Relaxed structures from a DFT study of these cases:
- Ir on Mo's site in MoSi2 (I4/mmm)
- Ir on Si's site in MoSi2 (I4/mmm)

They can include metastable forms and reference structures, such as a clean host or a free molecule. Learned potentials proposed many of the starting structures, and made any amorphous part.

A periodic cell (IrMo74Si150), relaxed in r2SCAN:
225
Lattice="-16.0086 0 0 0 16.0086 0 -8.0043 8.0043 -11.7282" pbc="T T T"
Si -22.38 9.637 -10.424
Si -19.205 9.607 -10.439
Si -16.009 9.606 -10.441
Si -12.812 9.607 -10.439
Si -9.637 9.637 -10.424
Si -22.41 12.812 -10.439
Si -19.206 12.811 -10.442
Si -16.009 12.808 -10.441
Si -12.811 12.811 -10.442
Si -9.607 12.812 -10.439
Si -22.411 16.009 -10.441
Si -19.209 16.009 -10.441
Si -16.009 16.009 -10.441
Si -12.808 16.009 -10.441
Si -9.606 16.009 -10.441
Si -22.41 19.205 -10.439
Si -19.206 19.206 -10.442
Si -16.009 19.209 -10.441
Si -12.811 19.206 -10.442
Si -9.607 19.205 -10.439
Si -22.38 22.38 -10.424
Si -19.205 22.41 -10.439
Si -16.009 22.411 -10.441
Si -12.812 22.41 -10.439
Si -9.637 22.38 -10.424
Si -20.811 8.004 -9.109
Si -17.608 8.004 -9.105
Si -14.41 8.004 -9.105
Si -11.206 8.004 -9.109
Si -8.004 8.004 -9.077
Si -20.802 11.215 -9.099
Si -17.607 11.207 -9.106
Si -14.41 11.207 -9.106
Si -11.215 11.215 -9.099
Si -8.004 11.206 -9.109
Si -20.811 14.41 -9.106
Si -17.608 14.409 -9.107
Si -14.409 14.409 -9.107
Si -11.207 14.41 -9.106
Si -8.004 14.41 -9.105
Si -20.811 17.607 -9.106
Si -17.608 17.608 -9.107
Si -14.409 17.608 -9.107
Si -11.207 17.607 -9.106
Si -8.004 17.608 -9.105
Si -20.802 20.802 -9.099
Si -17.607 20.811 -9.106
Si -14.41 20.811 -9.106
Si -11.215 20.802 -9.099
Si -8.004 20.811 -9.109
Mo -19.212 6.404 -7.82
Mo -16.009 6.404 -7.819
Mo -12.806 6.404 -7.82
Mo -9.597 6.411 -7.833
Mo -6.411 6.411 -7.833
Mo -19.212 9.604 -7.82
Mo -16.009 9.605 -7.819
Mo -12.806 9.604 -7.82
Mo -9.597 9.597 -7.833
Mo -6.411 9.597 -7.833
Mo -19.211 12.807 -7.819
Mo -16.009 12.808 -7.817
Mo -12.807 12.807 -7.819
Mo -9.604 12.806 -7.82
Mo -6.404 12.806 -7.82
Mo -19.209 16.009 -7.817
Mo -16.009 16.009 -7.815
Mo -12.808 16.009 -7.817
Mo -9.605 16.009 -7.819
Mo -6.404 16.009 -7.819
Mo -19.211 19.211 -7.819
Mo -16.009 19.209 -7.817
Mo -12.807 19.211 -7.819
Mo -9.604 19.212 -7.82
Mo -6.404 19.212 -7.82
Si -17.609 4.803 -6.531
Si -14.408 4.803 -6.531
Si -11.206 4.802 -6.531
Si -8.004 4.8 -6.53
Si -4.802 4.802 -6.531
Si -17.608 8.004 -6.531
Si -14.409 8.004 -6.531
Si -11.209 8.004 -6.53
Si -8.004 8.004 -6.518
Si -4.8 8.004 -6.53
Si -17.609 11.205 -6.531
Si -14.408 11.205 -6.531
Si -11.206 11.206 -6.531
Si -8.004 11.209 -6.53
Si -4.802 11.206 -6.531
Si -17.609 14.408 -6.532
Si -14.408 14.408 -6.532
Si -11.205 14.408 -6.531
Si -8.004 14.409 -6.531
Si -4.803 14.408 -6.531
Si -17.609 17.609 -6.532
Si -14.408 17.609 -6.532
Si -11.205 17.609 -6.531
Si -8.004 17.608 -6.531
Si -4.803 17.609 -6.531
Si -19.21 6.404 -5.198
Si -16.009 6.404 -5.197
Si -12.808 6.404 -5.198
Si -9.605 6.404 -5.196
Si -6.404 6.404 -5.196
Si -19.21 9.605 -5.198
Si -16.009 9.604 -5.197
Si -12.808 9.605 -5.198
Si -9.605 9.605 -5.196
Si -6.404 9.605 -5.196
Si -19.21 12.807 -5.198
Si -16.009 12.804 -5.198
Si -12.807 12.807 -5.198
Si -9.605 12.808 -5.198
Si -6.404 12.808 -5.198
Si -19.213 16.009 -5.198
Si -16.009 16.009 -5.21
Si -12.804 16.009 -5.198
Si -9.604 16.009 -5.197
Si -6.404 16.009 -5.197
Si -19.21 19.21 -5.198
Si -16.009 19.213 -5.198
Si -12.807 19.21 -5.198
Si -9.605 19.21 -5.198
Si -6.404 19.21 -5.198
Mo -17.608 4.801 -3.908
Mo -14.409 4.801 -3.908
Mo -11.206 4.802 -3.909
Mo -8.004 4.804 -3.911
Mo -4.802 4.802 -3.909
Mo -17.609 8.004 -3.909
Mo -14.408 8.004 -3.909
Mo -11.205 8.004 -3.911
Mo -8.004 8.004 -3.913
Mo -4.804 8.004 -3.911
Mo -17.608 11.207 -3.908
Mo -14.409 11.207 -3.908
Mo -11.206 11.206 -3.909
Mo -8.004 11.205 -3.911
Mo -4.802 11.206 -3.909
Mo -17.602 14.416 -3.895
Mo -14.416 14.416 -3.895
Mo -11.207 14.409 -3.908
Mo -8.004 14.408 -3.909
Mo -4.801 14.409 -3.908
Mo -17.602 17.602 -3.895
Mo -14.416 17.602 -3.895
Mo -11.207 17.608 -3.908
Mo -8.004 17.609 -3.909
Mo -4.801 17.608 -3.908
Si -16.009 16.009 -2.651
Si -16.009 3.202 -2.619
Si -12.798 3.211 -2.629
Si -9.603 3.202 -2.622
Si -6.406 3.202 -2.622
Si -3.211 3.211 -2.629
Si -16.009 6.405 -2.623
Si -12.806 6.406 -2.622
Si -9.604 6.404 -2.622
Si -6.404 6.404 -2.622
Si -3.202 6.406 -2.622
Si -16.009 9.603 -2.623
Si -12.806 9.603 -2.622
Si -9.604 9.604 -2.622
Si -6.404 9.604 -2.622
Si -3.202 9.603 -2.622
Si -16.009 12.807 -2.619
Si -12.798 12.798 -2.629
Si -9.603 12.806 -2.622
Si -6.406 12.806 -2.622
Si -3.211 12.798 -2.629
Si -12.807 16.009 -2.619
Si -9.603 16.009 -2.623
Si -6.405 16.009 -2.623
Si -3.202 16.009 -2.619
Si -14.376 1.633 -1.305
Si -11.2 1.603 -1.289
Si -8.004 1.602 -1.288
Si -4.808 1.603 -1.289
Si -1.633 1.633 -1.305
Si -14.406 4.808 -1.289
Si -11.202 4.807 -1.287
Si -8.004 4.804 -1.288
Si -4.807 4.807 -1.287
Si -1.603 4.808 -1.289
Si -14.407 8.004 -1.288
Si -11.205 8.004 -1.288
Si -8.004 8.004 -1.287
Si -4.804 8.004 -1.288
Si -1.602 8.004 -1.288
Si -14.406 11.2 -1.289
Si -11.202 11.202 -1.287
Si -8.004 11.205 -1.288
Si -4.807 11.202 -1.287
Si -1.603 11.2 -1.289
Si -14.376 14.376 -1.305
Si -11.2 14.406 -1.289
Si -8.004 14.407 -1.288
Si -4.808 14.406 -1.289
Si -1.633 14.376 -1.305
Mo -12.839 0 0
Mo -9.612 0 0
Mo -6.397 0 0
Mo -3.17 0 0
Ir 0 0 0
Mo -12.813 3.196 0
Mo -9.606 3.201 0
Mo -6.402 3.201 0
Mo -3.196 3.196 0
Mo 0 3.17 0
Mo -12.808 6.402 0
Mo -9.605 6.404 0
Mo -6.404 6.404 0
Mo -3.201 6.402 0
Mo 0 6.397 0
Mo -12.808 9.606 0
Mo -9.605 9.605 0
Mo -6.404 9.605 0
Mo -3.201 9.606 0
Mo 0 9.612 0
Mo -12.813 12.813 0
Mo -9.606 12.808 0
Mo -6.402 12.808 0
Mo -3.196 12.813 0
Mo 0 12.839 0

A periodic cell (IrMo75Si149), relaxed in r2SCAN:
225
Lattice="-16.0086 0 0 0 16.0086 0 -8.0043 8.0043 -11.7282" pbc="T T T"
Mo -23.982 8.035 -11.689
Mo -20.807 8.009 -11.721
Mo -17.609 8.004 -11.727
Mo -14.412 8.009 -11.721
Mo -11.237 8.035 -11.689
Mo -11.211 11.211 -11.721
Mo -8 11.211 -11.721
Mo -11.205 14.408 -11.727
Mo -8.005 14.408 -11.727
Mo -11.211 17.605 -11.721
Mo -8 17.605 -11.721
Mo -23.982 20.78 -11.689
Mo -20.807 20.807 -11.721
Mo -17.609 20.812 -11.727
Mo -14.412 20.807 -11.721
Mo -11.237 20.78 -11.689
Si -9.605 22.412 -10.525
Si -22.398 9.619 -10.426
Si -19.21 9.605 -10.439
Si -16.009 9.605 -10.439
Si -12.821 9.619 -10.426
Si -9.605 9.608 -10.429
Si -22.412 12.807 -10.439
Si -19.212 12.805 -10.444
Si -16.007 12.805 -10.444
Si -12.807 12.807 -10.439
Si -9.605 12.806 -10.438
Si -22.412 16.008 -10.439
Si -19.212 16.01 -10.444
Si -16.007 16.01 -10.444
Si -12.807 16.008 -10.439
Si -9.605 16.01 -10.438
Si -22.398 19.196 -10.426
Si -19.21 19.211 -10.439
Si -16.009 19.211 -10.439
Si -12.821 19.196 -10.426
Si -9.605 19.207 -10.429
Si -22.409 22.412 -10.429
Si -19.211 22.412 -10.438
Si -16.008 22.412 -10.438
Si -12.81 22.412 -10.429
Si -20.81 8.004 -9.102
Si -17.609 8.004 -9.106
Si -14.408 8.004 -9.102
Si -11.204 8.002 -9.101
Si -8.007 8.002 -9.101
Si -20.811 11.207 -9.107
Si -17.609 11.205 -9.111
Si -14.408 11.207 -9.107
Si -11.206 11.207 -9.102
Si -8.005 11.207 -9.102
Si -20.812 14.408 -9.111
Si -17.609 14.408 -9.117
Si -14.407 14.408 -9.111
Si -11.206 14.408 -9.106
Si -8.005 14.408 -9.106
Si -20.811 17.609 -9.107
Si -17.609 17.61 -9.111
Si -14.408 17.609 -9.107
Si -11.206 17.609 -9.102
Si -8.005 17.609 -9.102
Si -20.81 20.811 -9.102
Si -17.609 20.812 -9.106
Si -14.408 20.811 -9.102
Si -11.204 20.813 -9.101
Si -8.007 20.813 -9.101
Mo -19.209 6.403 -7.817
Mo -16.009 6.403 -7.817
Mo -12.809 6.403 -7.811
Mo -9.605 6.403 -7.818
Mo -6.402 6.403 -7.811
Mo -19.209 9.604 -7.82
Mo -16.009 9.604 -7.82
Mo -12.81 9.608 -7.81
Mo -9.605 9.607 -7.811
Mo -6.4 9.608 -7.81
Mo -19.217 12.8 -7.837
Mo -16.002 12.8 -7.837
Mo -12.805 12.808 -7.82
Mo -9.605 12.808 -7.817
Mo -6.405 12.808 -7.82
Mo -19.217 16.016 -7.837
Mo -16.002 16.016 -7.837
Mo -12.805 16.008 -7.82
Mo -9.605 16.008 -7.817
Mo -6.405 16.008 -7.82
Mo -19.209 19.212 -7.82
Mo -16.009 19.212 -7.82
Mo -12.81 19.207 -7.81
Mo -9.605 19.209 -7.811
Mo -6.4 19.207 -7.81
Si -17.609 14.408 -6.568
Si -17.609 4.801 -6.529
Si -14.409 4.802 -6.527
Si -11.207 4.802 -6.526
Si -8.004 4.802 -6.526
Si -4.801 4.802 -6.527
Si -17.609 8.006 -6.529
Si -14.409 8.005 -6.527
Si -11.207 8.005 -6.526
Si -8.004 8.005 -6.526
Si -4.801 8.005 -6.527
Si -17.609 11.206 -6.535
Si -14.41 11.208 -6.53
Si -11.207 11.207 -6.527
Si -8.003 11.207 -6.527
Si -4.801 11.208 -6.53
Si -14.407 14.408 -6.535
Si -11.207 14.408 -6.529
Si -8.003 14.408 -6.529
Si -4.803 14.408 -6.535
Si -17.609 17.61 -6.535
Si -14.41 17.607 -6.53
Si -11.207 17.608 -6.527
Si -8.003 17.608 -6.527
Si -4.801 17.607 -6.53
Si -19.209 6.403 -5.196
Si -16.01 6.403 -5.196
Si -12.809 6.403 -5.194
Si -9.605 6.403 -5.199
Si -6.402 6.403 -5.194
Si -19.21 9.606 -5.197
Si -16.009 9.606 -5.197
Si -12.813 9.611 -5.193
Si -9.605 9.607 -5.194
Si -6.397 9.611 -5.193
Si -19.212 12.805 -5.215
Si -16.007 12.805 -5.215
Si -12.808 12.807 -5.197
Si -9.605 12.808 -5.196
Si -6.402 12.807 -5.197
Si -19.212 16.011 -5.215
Si -16.007 16.011 -5.215
Si -12.808 16.008 -5.197
Si -9.605 16.007 -5.196
Si -6.402 16.008 -5.197
Si -19.21 19.209 -5.197
Si -16.009 19.209 -5.197
Si -12.813 19.204 -5.193
Si -9.605 19.208 -5.194
Si -6.397 19.204 -5.193
Mo -17.609 14.408 -4.067
Mo -17.609 4.806 -3.908
Mo -14.409 4.803 -3.907
Mo -11.207 4.802 -3.907
Mo -8.003 4.802 -3.907
Mo -4.801 4.803 -3.907
Mo -17.609 8.001 -3.908
Mo -14.409 8.004 -3.907
Mo -11.207 8.005 -3.907
Mo -8.003 8.005 -3.907
Mo -4.801 8.004 -3.907
Mo -17.609 11.189 -3.919
Mo -14.411 11.209 -3.911
Mo -11.205 11.207 -3.907
Mo -8.005 11.207 -3.907
Mo -4.799 11.209 -3.911
Mo -14.391 14.408 -3.919
Mo -11.203 14.408 -3.908
Mo -8.008 14.408 -3.908
Mo -4.819 14.408 -3.919
Mo -17.609 17.626 -3.919
Mo -14.411 17.606 -3.911
Mo -11.205 17.608 -3.907
Mo -8.005 17.608 -3.907
Mo -4.799 17.606 -3.911
Si -16.013 3.195 -2.619
Si -12.811 3.198 -2.62
Si -9.605 3.2 -2.62
Si -6.4 3.198 -2.62
Si -3.197 3.195 -2.619
Si -16.01 6.403 -2.619
Si -12.809 6.403 -2.62
Si -9.605 6.403 -2.622
Si -6.401 6.403 -2.62
Si -3.2 6.403 -2.619
Si -16.013 9.612 -2.619
Si -12.811 9.609 -2.62
Si -9.605 9.607 -2.62
Si -6.4 9.609 -2.62
Si -3.197 9.612 -2.619
Si -12.813 12.811 -2.619
Si -9.605 12.808 -2.619
Si -6.397 12.811 -2.619
Si -16.058 12.856 -2.608
Si -3.152 12.856 -2.608
Si -16.058 15.959 -2.608
Si -12.813 16.004 -2.619
Si -9.605 16.007 -2.619
Si -6.397 16.004 -2.619
Si -3.152 15.959 -2.608
Ir -1.601 14.408 -1.463
Si -14.418 1.591 -1.29
Si -11.208 1.599 -1.288
Si -8.002 1.599 -1.288
Si -4.792 1.591 -1.29
Si -1.601 1.584 -1.279
Si -14.41 4.8 -1.288
Si -11.206 4.802 -1.29
Si -8.004 4.802 -1.29
Si -4.8 4.8 -1.288
Si -1.601 4.799 -1.288
Si -14.41 8.007 -1.288
Si -11.206 8.005 -1.29
Si -8.004 8.005 -1.29
Si -4.8 8.007 -1.288
Si -1.601 8.008 -1.288
Si -14.418 11.216 -1.29
Si -11.208 11.208 -1.288
Si -8.002 11.208 -1.288
Si -4.792 11.216 -1.29
Si -1.601 11.223 -1.279
Si -14.425 14.408 -1.279
Si -11.21 14.408 -1.288
Si -8.001 14.408 -1.288
Si -4.786 14.408 -1.279
Mo -12.807 3.202 0
Mo -9.605 3.2 -0.003
Mo -6.404 3.202 0
Mo -12.808 6.403 -0.003
Mo -9.605 6.403 -0.006
Mo -6.402 6.403 -0.003
Mo -12.807 9.605 0
Mo -9.605 9.607 -0.003
Mo -6.404 9.605 0
